Relaxed structures: Zn3Ta on amorphous ZrO2

The learned potential PET-MAD made the oxide and the electrode by melting and quenching. DFT then relaxed the atoms toward forces of 0.1 eV/Å.

A periodic stack of oxide and electrode (O84Ta19Zn57Zr42), relaxed in r2SCAN:
202
Lattice="10.5 0 0 0 10.5 0 0 0 25.9674" pbc="T T T"
Zr 1.947 2.514 0.176
Zr 1.809 8.04 0.203
Zr 9.446 0.146 0.254
O 0.231 9.146 0.442
Zr 7.334 2.835 0.542
Zr 9.616 5.563 0.583
O 3.134 4.015 0.753
O 0.592 3.921 1.135
O 0.802 6.5 1.109
O 3.472 6.505 1.086
O 5.61 9.51 1.118
O 3.206 1.179 1.198
O 0.571 1.264 1.301
O 6.13 6.973 1.314
O 5.873 1.625 1.606
O 5.781 4.259 1.625
O 2.913 9.04 1.551
O 8.333 9.258 1.634
O 8.496 4.193 1.7
O 8.415 1.37 1.771
Zr 2.081 5.187 2.156
O 8.903 6.645 2.184
Zr 4.502 7.887 2.279
Zr 6.922 10.451 2.508
Zr 2.115 0.287 2.685
Zr 10.087 2.665 2.723
Zr 7.114 5.75 2.76
Zr 5.217 2.991 3.221
O 3.391 4.163 3.426
Zr 9.311 8.291 3.353
O 0.655 9.258 3.436
O 0.503 4.424 3.611
O 5.285 6.488 3.65
O 2.636 6.727 3.595
O 3.762 1.534 3.744
O 1.219 1.805 3.725
O 5.538 9.155 3.732
O 6.794 4.113 3.988
O 8.229 9.852 4.112
O 6.243 1.222 4.178
O 3.05 9.705 4.173
O 9.021 2.214 4.328
O 7.67 7.211 4.271
O 0.046 7.099 4.828
Zr 1.831 8.246 4.931
Zr 4.656 0.142 5.054
Zr 2.599 2.861 5.063
Zr 3.954 5.659 5.071
O 4.733 3.566 5.315
Zr 6.098 7.811 5.403
Zr 8.059 0.934 5.456
Zr 0.005 5.154 5.468
O 3.894 7.679 5.679
O 8.645 4.778 5.833
O 2.188 4.874 5.808
Zr 6.781 4.08 6.123
O 5.792 5.92 6.132
O 0.775 2.883 6.184
O 6.204 9.761 6.235
O 3.241 1.1 6.32
O 1.355 9.381 6.54
O 9.441 0.38 6.75
O 7.05 2.174 6.699
Zr 0.878 0.869 6.926
Ta 1.813 3.89 7.73
Ta 3.543 1.968 8.132
Zn 6.811 9.418 8.249
Zn 4.57 4.417 8.368
Zn 9.071 5.484 8.387
Zn 0.754 6.435 8.467
Zn 1.245 8.914 8.505
Zn 9.53 2.973 8.711
Zn 3.14 6.33 8.793
Zn 6.708 6.785 8.751
Zn 9.336 0.114 8.912
Zn 7.262 1.786 8.895
Zn 8.987 7.926 9.066
Zn 7.138 4.32 9.283
Zn 3.198 10.177 9.518
Zn 4.927 8.284 9.587
Zn 5.476 0.466 9.789
Ta 1.2 1.426 9.768
Zn 5.401 2.936 10.264
Zn 2.896 3.666 10.269
Zn 0.4 4.188 10.265
Ta 4.913 5.733 10.769
Ta 2.475 8.027 10.752
Zn 10.419 9.18 10.849
Zn 10.409 6.652 10.914
Zn 9.027 1.84 10.959
Zn 7.993 5.994 11.011
Ta 7.613 9.753 10.963
Zn 3.644 1.589 11.253
Zn 2.111 5.535 11.609
Zn 6.287 7.62 11.821
Zn 4.74 9.697 11.961
Zn 6.758 3.978 12.11
Ta 2.026 10.213 12.325
Ta 1.203 2.547 12.43
Ta 6.535 1.244 12.596
Zn 10.008 4.927 12.704
Ta 4.102 4.091 12.849
Ta 9.504 0.021 12.943
Ta 3.837 7.241 13.036
Ta 8.909 7.706 13.096
Zn 8.702 2.722 13.286
Ta 1.101 7.859 13.251
Zn 3.848 1.368 13.669
Zn 6.208 5.976 13.744
Ta 6.907 9.26 13.741
Zn 1.739 5.211 13.968
Ta 1.153 0.774 14.693
Zn 8.244 4.804 14.744
Zn 3.269 9.478 14.73
Ta 5.906 3.191 14.814
Zn 0.061 3.36 14.791
Zn 2.746 3.154 14.942
Zn 7.943 0.975 15.062
Zn 10.265 6.246 15.195
Zn 5.505 0.34 15.325
Ta 3.946 5.599 15.311
Ta 9.885 9.094 15.357
Zn 5.213 7.977 15.508
Zn 7.927 7.247 15.844
Zn 1.83 7.605 15.98
Zn 6.374 5.284 16.549
Zn 3.495 1.163 16.581
Zn 7.973 3.047 16.573
Zn 9.724 1.2 16.742
Zn 1.376 2.546 16.846
Zn 1.772 5.074 16.773
Zn 7.553 9.588 16.763
Zn 4.199 3.584 17.095
Zn 9.977 4.282 17.056
Zn 1.407 10.021 17.154
Zn 6.053 1.624 17.404
Zn 3.746 7.116 17.542
Zn 10.097 7.179 17.498
Zn 5.082 9.616 17.48
Zn 6.457 7.429 17.883
O 2.067 0.07 19.033
O 6.79 1.312 19.333
O 10.104 6.621 19.381
O 2.992 7.283 19.435
Zr 1.816 2.092 19.474
O 1.904 4.286 19.8
O 10.406 2.443 19.906
O 8.446 4.152 19.884
O 6.637 7.006 19.887
O 4.907 4.782 20.026
Zr 2.863 9.135 20.217
O 4.878 9.712 20.153
Zr 8.362 2.149 20.267
Zr 10.445 4.758 20.316
Zr 6.785 5.101 20.642
Zr 3.257 5.609 20.635
O 3.402 1.913 20.735
Zr 5.364 1.167 20.888
Zr 9.886 7.797 21.022
O 8.27 8.962 21.005
O 0.911 9.157 20.976
O 6.659 2.898 21.311
Zr 6.207 8.448 21.253
O 1.102 6.303 21.579
O 8.813 6.118 21.76
O 4.42 7.344 21.827
O 8.87 1.247 22.071
O 6.463 10.378 22.077
O 0.097 3.953 22.16
O 3.083 9.557 22.229
O 2.9 4.504 22.358
O 1.296 1.403 22.453
O 6.35 5.272 22.582
O 4.866 1.895 22.755
Zr 2.965 2.516 22.913
Zr 1.132 9.943 22.948
O 9.961 8.622 23.011
Zr 8.318 9.889 23.034
O 8.267 3.678 23.316
O 7.096 8.014 23.254
Zr 1.249 5.316 23.357
Zr 9.895 2.47 23.497
Zr 6.19 3.312 23.45
Zr 8.062 5.854 23.645
Zr 3.831 8.097 23.652
O 10.136 0.401 24.207
O 1.338 3.314 24.317
O 4.437 3.986 24.35
O 2.391 6.696 24.404
O 10.028 5.439 24.507
O 2.2 9.189 24.528
O 4.973 9.502 24.628
O 3.155 1.493 24.73
O 5.158 6.933 24.837
O 6.215 1.859 25.041
O 7.826 9.912 25.05
O 6.845 4.514 25.224
O 9.05 2.305 25.456
O 8.188 6.85 25.479
Zr 6.654 8.238 25.556
Zr 4.739 0.658 25.789
Zr 4.815 5.175 25.889

A periodic stack of oxide and electrode (O84Ta19Zn57Zr42), relaxed in r2SCAN:
202
Lattice="10.5 0 0 0 10.5 0 0 0 26.9558" pbc="T T T"
Zr 6.28 8.432 0.155
Zr 3.763 0 0.331
Zr 7.588 1.848 0.428
Zr 3.317 3.385 0.762
O 6.715 10.498 0.874
O 7.158 3.869 1.031
O 9.922 4.97 1.215
O 5.584 6.626 1.152
O 9.431 2.486 1.34
O 1.476 2.648 1.281
Zr 9.335 6.88 1.322
O 1.908 10.352 1.253
O 4.534 8.92 1.354
O 2.1 7.446 1.617
O 4.273 1.602 1.684
O 7.768 8.311 1.663
O 10.04 10.486 1.939
O 3.588 4.853 2.099
Zr 3.893 7.124 2.32
Zr 7.989 10.087 2.547
O 7.392 1.711 2.618
Zr 8.391 3.914 2.725
Zr 1.28 8.99 2.681
Zr 0.553 1.759 2.799
O 10.133 7.876 2.975
O 8.399 5.987 3.061
Zr 5.349 1.341 3.511
O 3.046 8.623 3.68
O 6.306 9.993 3.706
O 9.976 3.135 3.794
O 2.146 2.768 3.922
O 5.346 3.305 3.947
O 1.056 0.082 4.124
Zr 3.476 4.399 4.125
O 4.689 6.289 4.164
O 2.065 5.785 4.407
O 8.787 9.694 4.532
Zr 8.987 7.243 4.617
O 7.783 3.922 4.732
O 3.777 0.81 4.809
O 6.405 1.357 5.486
O 7.204 7.691 5.481
Zr 3.201 9.46 5.493
O 9.786 5.732 5.642
O 0.308 8.148 5.636
Zr 6.986 9.924 5.734
Zr 2.248 2.121 5.855
O 3.81 3.426 5.947
Zr 9.588 3.614 5.853
Zr 5.236 7 5.94
O 0.019 1.737 5.989
Zr 6.2 3.361 5.953
Zr 10.305 10.201 6.004
Zr 1.326 6.342 6.109
O 5.115 9.119 6.064
O 1.168 4.054 6.307
O 3.136 7.458 6.286
O 1.924 0.057 6.681
O 5.779 5.262 6.713
O 8.037 3.156 7.121
O 8.555 10.166 7.051
Zn 3.182 0.353 8.311
Zn 1.425 4.216 8.274
Zn 5.23 1.599 8.749
Zn 5.36 5.393 8.71
Ta 7.672 2.495 9
Zn 0.913 6.581 9.142
Zn 7.892 9.745 9.082
Zn 8.81 7.228 9.309
Zn 4.011 7.502 9.288
Zn 5.13 9.705 9.392
Zn 9.805 4.754 9.537
Zn 3.033 2.677 9.573
Zn 3.028 5.225 9.804
Zn 0.146 9.02 9.762
Zn 0.57 2.533 9.93
Zn 7.496 5.186 10.01
Zn 9.643 0.65 10.64
Ta 5.596 3.463 10.602
Ta 2.179 0.178 10.727
Ta 6.356 7.637 10.653
Zn 2.099 7.836 10.912
Ta 6.733 0.764 11.101
Ta 8.822 3.079 11.47
Zn 10.172 7.126 11.546
Zn 8.54 9.016 11.621
Zn 4.112 6.356 11.772
Zn 4.168 1.544 11.94
Zn 3.173 3.905 11.995
Ta 0.529 4.736 12.04
Ta 4.329 9.117 12.029
Zn 6.273 5.326 12.45
Ta 1.085 2.079 12.597
Ta 0.691 9.612 12.567
Zn 6.778 2.867 13.11
Zn 8.556 5.928 13.146
Ta 8.583 0.788 13.271
Ta 6.627 8.065 13.326
Zn 2.446 7.502 13.426
Zn 5.793 0.428 13.682
Ta 2.812 0.343 14.031
Ta 9.486 3.556 14.229
Zn 0.291 6.465 14.208
Zn 9.19 8.702 14.186
Ta 4.415 3.014 14.329
Zn 2.078 4.586 14.253
Zn 4.419 6.046 14.335
Zn 0.19 0.865 14.839
Zn 4.419 8.836 14.807
Ta 6.739 4.851 15.12
Zn 1.033 8.849 15.171
Zn 7.314 9.765 15.524
Ta 7.397 2.083 15.609
Zn 4.761 0.784 15.925
Zn 6.048 7.419 15.928
Ta 2.201 2.416 15.951
Ta 8.665 6.764 15.982
Zn 0.494 4.728 16.456
Zn 1.714 6.902 16.648
Zn 3.236 4.816 16.711
Zn 9.999 2.305 16.768
Zn 2.899 9.276 16.826
Zn 5.153 3.092 16.967
Zn 8.606 4.311 17.008
Zn 0.906 0.268 17.264
Zn 10.171 8.588 17.303
Zn 8.836 0.174 17.5
Zn 4.136 7.02 17.509
Zn 6.347 0.434 17.797
Zn 6.742 5.95 17.829
Zn 3.346 1.015 17.935
Zn 7.395 8.559 17.888
Zn 7.643 2.484 18.285
Zn 1.453 3.005 18.391
Zn 9.144 6.517 18.494
Zn 4.71 9.244 18.505
Zn 4.85 4.871 18.79
O 2.09 6.32 20.098
O 0.618 3.455 20.222
O 8.024 2.501 20.311
Zr 7.5 0.146 20.434
O 9.431 6.518 20.441
O 3.767 9.423 20.441
O 4.721 3.782 20.455
O 7.417 8.736 20.712
Zr 0.521 5.385 20.879
O 9.562 0.346 21.047
Zr 3.222 7.584 21.121
O 5.821 1.113 21.23
Zr 6.472 3.412 21.372
Zr 9.744 2.483 21.475
O 2.816 2.027 21.678
Zr 3.981 0.403 21.819
Zr 8.026 7.168 21.825
Zr 3.35 3.931 21.987
O 4.257 6.089 21.992
O 7.027 5.268 22.074
O 9.741 4.374 22.247
O 1.639 8.222 22.241
O 1.732 5.122 22.544
Zr 0.123 9.868 22.507
O 9.402 8.33 22.787
O 7.992 2.676 22.968
O 5.127 3.663 22.987
O 6.407 7.78 23.041
O 4.194 8.994 23.003
O 10.422 1.527 23.193
O 2.039 10.443 23.152
O 7.515 0.07 23.268
Zr 5.512 6.117 23.671
O 4.502 0.991 23.782
O 8.474 6.394 23.884
Zr 8.609 4.405 24.023
O 2.864 3.414 24.085
Zr 5.994 9.56 24.081
Zr 2.538 8.513 24.213
O 3.433 6.637 24.419
Zr 8.685 1.145 24.491
Zr 2.192 1.487 24.476
Zr 1.802 5.373 24.64
O 10.119 9.88 24.603
O 0.926 7.296 24.723
Zr 5.12 2.726 24.841
O 6.607 4.552 24.782
O 10.402 4.752 25.032
Zr 9.276 7.88 24.99
O 7.51 8.906 25.402
O 6.633 1.628 25.498
O 5.721 6.931 25.552
O 8.786 3.005 25.662
O 2.241 9.955 25.714
O 0.74 1.712 25.826
O 4.941 9.574 25.838
O 3.571 1.79 26.097
O 4.788 4.028 26.447
O 8.916 0.569 26.476
O 1.998 4.434 26.479
O 8.147 6.529 26.63
Zr 0.059 3.566 26.822
Zr 6.383 5.348 26.761
Zr 0.274 10.303 26.759
O 10.161 8.345 26.93

A periodic stack of oxide and electrode (O84Ta19Zn57Zr42), relaxed in r2SCAN:
202
Lattice="10.5 0 0 0 10.5 0 0 0 26.8109" pbc="T T T"
Zr 1.832 5.523 0.116
Zr 3.885 8.466 0.087
Zr 7.951 2.558 0.196
O 0.681 0.779 0.299
Zr 2.143 2.173 0.598
O 6.088 1.688 0.653
O 4.995 6.729 0.683
O 8.546 0.671 0.85
O 6.583 4.246 1.001
O 6.832 9.03 1.25
O 2.546 7.129 1.256
O 8.186 6.641 1.388
O 2.236 4.029 1.516
O 0.344 5.949 1.64
Zr 4.945 3.36 1.708
O 9.564 9.007 1.738
O 3.679 1.244 1.755
Zr 5.644 0.117 1.978
Zr 10.146 0.613 2.15
O 8.929 2.782 2.143
Zr 9.131 4.919 2.098
O 4.217 9.076 2.231
Zr 0.784 7.79 2.505
O 1.3 1.885 2.603
Zr 4.229 6.911 2.844
O 1.264 9.783 2.768
O 4.128 4.858 2.877
Zr 7.794 8.15 2.878
O 5.721 2.152 3.11
O 6.269 6.812 3.074
Zr 2.744 0.506 3.511
O 7.018 10.066 3.463
Zr 1.967 3.913 3.636
O 10.433 4.112 3.717
O 7.853 4.656 3.797
O 2.256 7.314 3.835
O 9.685 7.396 3.827
O 9.661 0.952 4.135
O 3.2 2.449 4.263
Zr 8.833 2.864 4.409
O 4.458 0.163 4.67
O 4.59 6.772 4.913
Zr 6.544 5.886 4.962
O 7.393 8.045 4.991
Zr 5.164 2.448 5.133
O 7.19 1.703 5.347
O 2.341 4.855 5.307
O 1.877 0.21 5.455
Zr 7.135 10.126 5.502
O 5.663 4.252 5.63
Zr 2.706 6.738 5.766
Zr 9.277 7.49 5.887
Zr 0.029 0.668 6.144
O 9.944 2.598 6.119
O 9.108 9.642 6.083
O 8.109 5.958 6.298
O 0.712 7.15 6.302
Zr 3.738 10.327 6.623
O 4.473 1.788 6.93
O 3.333 8.367 6.933
O 5.77 9.795 6.89
Zn 9.849 2.951 8.188
Zn 0.959 6.491 8.157
Zn 7.441 4.374 8.503
Zn 3.953 7.362 8.64
Zn 1.467 0.187 8.709
Zn 4.733 2.753 8.681
Zn 2.006 2.64 8.834
Zn 2.872 5.09 8.791
Zn 5.599 9.291 8.894
Zn 9.535 0.429 8.965
Zn 7.579 1.862 8.964
Zn 7.132 7.205 9.048
Zn 9.622 8.243 9.055
Zn 9.407 5.814 9.393
Zn 5.199 5.309 9.546
Zn 3.635 0.736 9.768
Zn 2.851 8.948 10.333
Zn 7.843 9.357 10.264
Zn 5.956 0.551 10.503
Zn 1.017 4.507 10.466
Zn 9.107 3.612 10.565
Zn 0.927 7.17 10.633
Zn 0.508 1.863 10.711
Zn 6.294 3.201 10.709
Zn 0.325 9.706 10.796
Zn 7.332 5.595 10.914
Zn 3.504 6.546 11.138
Ta 3.36 3.386 11.157
Zn 5.753 7.733 11.268
Ta 8.365 1.285 11.678
Zn 9.837 5.747 12.007
Zn 2.437 0.818 12.092
Zn 4.297 9.784 12.538
Zn 9.5 8.37 12.599
Ta 5.097 4.824 12.802
Ta 6.954 9.715 12.843
Ta 5.567 1.825 12.878
Ta 1.799 8.302 13.024
Zn 0.192 0.348 13.105
Ta 10.474 3.22 13.149
Ta 7.789 3.878 13.07
Ta 2.155 5.42 13.148
Zn 7.369 6.89 13.059
Ta 3.033 2.726 13.924
Ta 4.345 7.513 13.864
Ta 8.294 1.134 14.373
Ta 9.688 6.17 14.613
Ta 2.714 10.305 14.869
Zn 6.71 5.552 15.007
Zn 8.043 8.613 15.042
Zn 0.085 9.182 14.955
Ta 5.6 10.343 15.088
Ta 5.839 3.022 15.237
Zn 0.635 1.702 15.282
Zn 1.158 4.333 15.364
Ta 3.901 5.203 15.529
Ta 8.955 3.564 15.628
Ta 1.736 7.057 15.624
Zn 6.046 7.685 16.283
Zn 2.914 2.84 16.597
Zn 3.813 8.568 16.577
Zn 7.23 1.423 16.806
Zn 9.802 0.327 16.962
Zn 9.667 8.025 16.986
Zn 4.479 1.025 17.145
Zn 7.965 6.186 17.1
Zn 1.401 9.234 17.199
Zn 10.315 5.418 17.274
Zn 7.532 9.514 17.477
Zn 0.337 3 17.646
Zn 1.845 0.987 17.652
Zn 2.359 5.06 17.711
Zn 4.822 3.62 17.802
Zn 7.319 3.865 17.88
Zn 5.594 5.93 18.005
Zn 1.153 7.123 18.522
O 7.642 10.451 19.575
Zr 6.174 1.349 19.675
O 7.547 2.83 19.695
O 5.102 6.586 19.957
O 1.182 7.062 20.434
O 2.733 4.737 20.566
Zr 4.66 4.672 20.659
O 7.548 8.003 20.743
O 4.814 2.571 20.818
O 0.244 9.991 20.892
O 5.227 10.357 20.85
O 0.229 3.173 21.014
Zr 5.488 8.269 20.97
O 9.421 5.339 21.142
Zr 8.734 9.731 21.158
Zr 8.598 3.351 21.302
Zr 0.994 5.16 21.461
O 2.557 0.081 21.636
O 9.094 1.306 21.7
Zr 1.639 8.619 21.69
Zr 0.783 1.336 21.838
O 6.904 4.824 21.761
O 3.675 8.041 21.951
Zr 8.135 6.561 22.115
Zr 4.173 1.186 22.265
O 9.703 8.005 22.324
O 6.817 2.103 22.484
O 2.45 2.345 22.63
O 4.472 5.035 22.737
O 6.119 7.546 22.816
O 7.698 9.889 22.909
O 1.677 6.668 22.954
O 8.607 3.521 23.407
O 0.902 4.256 23.469
Zr 6.242 3.869 23.564
Zr 3.743 6.708 23.591
O 0.074 0.955 23.699
O 1.382 9.057 23.663
Zr 8.288 1.346 23.803
O 4.962 0.133 23.885
O 4.523 2.72 23.931
O 9.032 6.084 23.925
Zr 0.029 7.509 24.21
Zr 6.273 9.065 24.291
Zr 2.583 3.438 24.389
Zr 9.857 4.286 24.919
O 4.527 7.958 24.949
O 6.425 5.241 24.988
O 6.768 2.493 25.129
O 3.038 5.429 25.149
Zr 1.12 10.418 25.236
O 7.42 0.015 25.317
O 2.631 1.388 25.36
O 9.276 2.305 25.493
O 9.962 9.033 25.464
Zr 5.018 1.453 25.628
O 0.399 6.128 25.671
O 7.275 7.889 25.674
O 1.222 3.6 26.009
O 2.157 8.999 26.203
O 4.001 3.038 26.626
O 4.906 10.153 26.628
Zr 8.371 9.337 26.734
O 8.895 4.491 26.804
Zr 6.741 6.103 26.755

A periodic stack of oxide and electrode (O84Ta19Zn57Zr42), relaxed in r2SCAN:
202
Lattice="10.5 0 0 0 10.5 0 0 0 26.4678" pbc="T T T"
Zr 3.441 7.623 0.439
O 2.422 0.769 0.485
Zr 9.675 4.336 0.535
Zr 6.701 5.994 0.503
Zr 8.554 9.39 0.48
O 4.688 9.315 0.569
O 8.382 2.586 0.688
O 0.908 3.075 0.672
O 1.716 8.566 1.002
Zr 6.263 2.616 1.105
O 10.314 0.281 1.173
O 4.914 6.509 1.304
O 7.094 8.111 1.336
O 0.525 5.497 1.358
O 2.945 4.341 1.704
O 9.616 8.159 1.675
O 7.722 0.025 1.915
O 5.051 1.185 1.943
O 6.011 4.443 1.938
O 8.231 5.68 1.914
Zr 1.752 10.255 2.205
Zr 0.838 7.146 2.442
Zr 5.777 9.644 2.38
Zr 9.246 1.544 2.504
O 3.015 7.173 2.599
O 9.667 3.582 2.681
Zr 1.338 3.693 2.881
Zr 4.2 5.347 2.982
O 0.961 1.537 3.112
O 7.277 2.368 3.112
O 3.687 9.903 3.139
Zr 8.198 7.596 3.222
Zr 7.575 4.413 3.477
O 6.117 8.169 3.736
O 1.275 9.004 3.708
O 1.517 5.483 3.79
O 3.447 3.34 3.909
O 10.065 7.125 3.981
Zr 4.192 1.402 4.145
O 6.056 0.226 4.267
O 5.711 4.735 4.319
O 9.227 1.178 4.499
O 7.897 6.069 4.549
Zr 3.114 8.108 4.585
O 3.855 6.197 4.865
O 8.405 8.821 4.891
O 0.755 3.416 5.076
O 2.608 0.911 5.175
Zr 7.306 1.686 5.224
Zr 0.709 1.404 5.382
O 7.927 3.633 5.449
O 5.31 2.337 5.574
Zr 6.408 8.992 5.745
Zr 1.192 5.314 5.815
O 1.608 7.44 5.831
Zr 10.164 8.163 5.819
O 4.333 9.03 5.83
Zr 4.56 4.282 5.947
O 0.16 10.101 6.346
Zr 7.825 5.464 6.547
O 9.87 6.112 6.495
O 7.242 0.228 6.646
O 6.798 7.209 6.645
O 2.762 4.681 6.815
O 5.993 4.721 7.25
Zn 4.267 9.738 7.808
Zn 1.811 2.033 8.227
Ta 0.157 10.409 8.3
Ta 6.734 0.055 8.553
Zn 9.125 2.184 8.568
Zn 6.257 7.836 8.551
Zn 2.063 8.419 8.712
Zn 4.593 1.837 8.872
Zn 8.817 8.527 8.904
Zn 3.231 4.001 9.035
Zn 9.191 4.585 9.19
Zn 6.416 4.677 9.211
Zn 2.765 0.139 9.684
Zn 0.131 6.922 9.656
Zn 2.888 6.398 9.886
Zn 7.05 2.299 10.167
Zn 1.01 4.441 10.197
Zn 7.966 6.531 10.239
Zn 4.238 8.614 10.252
Ta 8.768 0.225 10.441
Zn 0.436 1.845 10.475
Zn 0.899 9.44 10.734
Zn 6.862 8.823 10.772
Zn 2.819 2.207 11.118
Zn 5.006 3.455 11.089
Zn 5.421 6.376 11.142
Ta 5.19 0.622 11.38
Zn 7.167 4.56 11.726
Zn 3.087 4.829 11.856
Zn 9.521 5.262 11.884
Zn 8.92 2.488 12.012
Ta 9.46 8.312 12.013
Zn 1.105 6.489 12.066
Ta 2.977 10.036 12.5
Zn 3.363 7.281 12.559
Zn 0.007 0.22 12.679
Ta 0.869 3.314 12.817
Zn 5.34 8.679 12.782
Ta 7.618 10.185 13.023
Ta 6.444 2.339 13.195
Ta 7.565 7.043 13.199
Ta 3.57 2.799 13.723
Ta 5.319 5.083 13.786
Zn 1.211 8.488 13.791
Zn 2.376 5.406 14.223
Ta 8.415 4.156 14.278
Ta 4.839 0.461 14.352
Zn 1.624 0.951 14.402
Zn 9.466 1.614 14.409
Ta 10.018 6.302 14.443
Zn 4.337 7.404 14.826
Ta 9.375 9.296 15.013
Zn 6.567 8.874 15.097
Ta 0.741 3.517 15.413
Zn 7.319 0.925 15.496
Ta 6.944 6.27 15.694
Ta 5.929 3.36 15.811
Zn 2.981 9.464 15.805
Zn 3.251 4.126 16.277
Zn 2.993 1.655 16.401
Zn 0.866 8.17 16.358
Zn 0.414 1.09 16.62
Zn 1.316 5.738 16.732
Zn 8.801 2.639 16.79
Zn 9.312 5.095 16.812
Zn 8.979 7.498 16.992
Zn 5.196 8.158 17.105
Zn 4.9 0.29 17.211
Zn 4.831 5.663 17.257
Zn 7.224 9.564 17.416
Zn 2.888 7.422 17.544
Zn 9.696 9.864 17.751
Zn 0.515 3.457 17.946
Zn 6.895 1.634 17.959
Zn 7.158 4.535 17.986
Zn 4.607 2.81 18.107
O 10.381 10.019 19.628
O 0.74 4.323 19.724
O 2.062 7.814 19.682
O 4.336 9.647 19.741
O 3.471 2.869 19.871
O 7.545 5.287 19.87
Zr 3.494 0.865 20.272
Zr 2.664 4.58 20.258
O 4.155 5.923 20.315
O 5.933 7.784 20.419
Zr 9.421 4.86 20.459
O 7.699 0.506 20.676
O 8.589 2.892 20.771
Zr 3.747 7.892 20.753
Zr 0.521 8.438 20.83
Zr 9.694 0.965 20.931
Zr 6.174 9.736 20.87
O 9.907 6.826 20.953
Zr 6.186 5.924 21.16
O 5.216 1.112 21.328
O 2.273 10.331 21.456
Zr 6.896 2.344 21.73
O 0.593 2.133 21.827
O 5.705 4.053 21.777
O 10.052 9.815 22.113
O 2.263 4.671 22.201
O 4.545 9.086 22.297
O 2.121 7.802 22.37
O 9.7 4.55 22.468
O 7.042 9.026 22.648
O 7.388 5.944 22.941
O 4.784 6.562 22.871
O 8.281 1.186 23.072
Zr 0.818 3.514 23.21
Zr 2.715 9.638 23.363
O 6.778 3.022 23.671
Zr 8.708 9.649 23.655
Zr 2.763 6.213 23.839
Zr 9.338 6.087 23.858
Zr 5.827 4.835 24.002
O 9.724 7.97 24.021
Zr 5.609 8.4 24.067
O 0.843 5.472 24.228
O 3.881 4.54 24.389
O 4.399 10.369 24.416
O 1.344 10.473 24.498
O 3.436 8.051 24.7
O 1.918 2.64 24.751
Zr 7.984 2.095 24.962
O 9.847 3.012 24.984
O 5.885 6.677 25.209
O 7.33 9.024 25.2
O 9.204 0.324 25.376
O 8.762 5.694 25.74
Zr 0.662 1.277 25.829
O 6.606 4.182 25.907
O 6.419 1.23 25.995
O 2.695 5.999 25.98
Zr 4.347 0.699 26.213
Zr 2.783 3.92 26.18
O 4.37 2.756 26.464
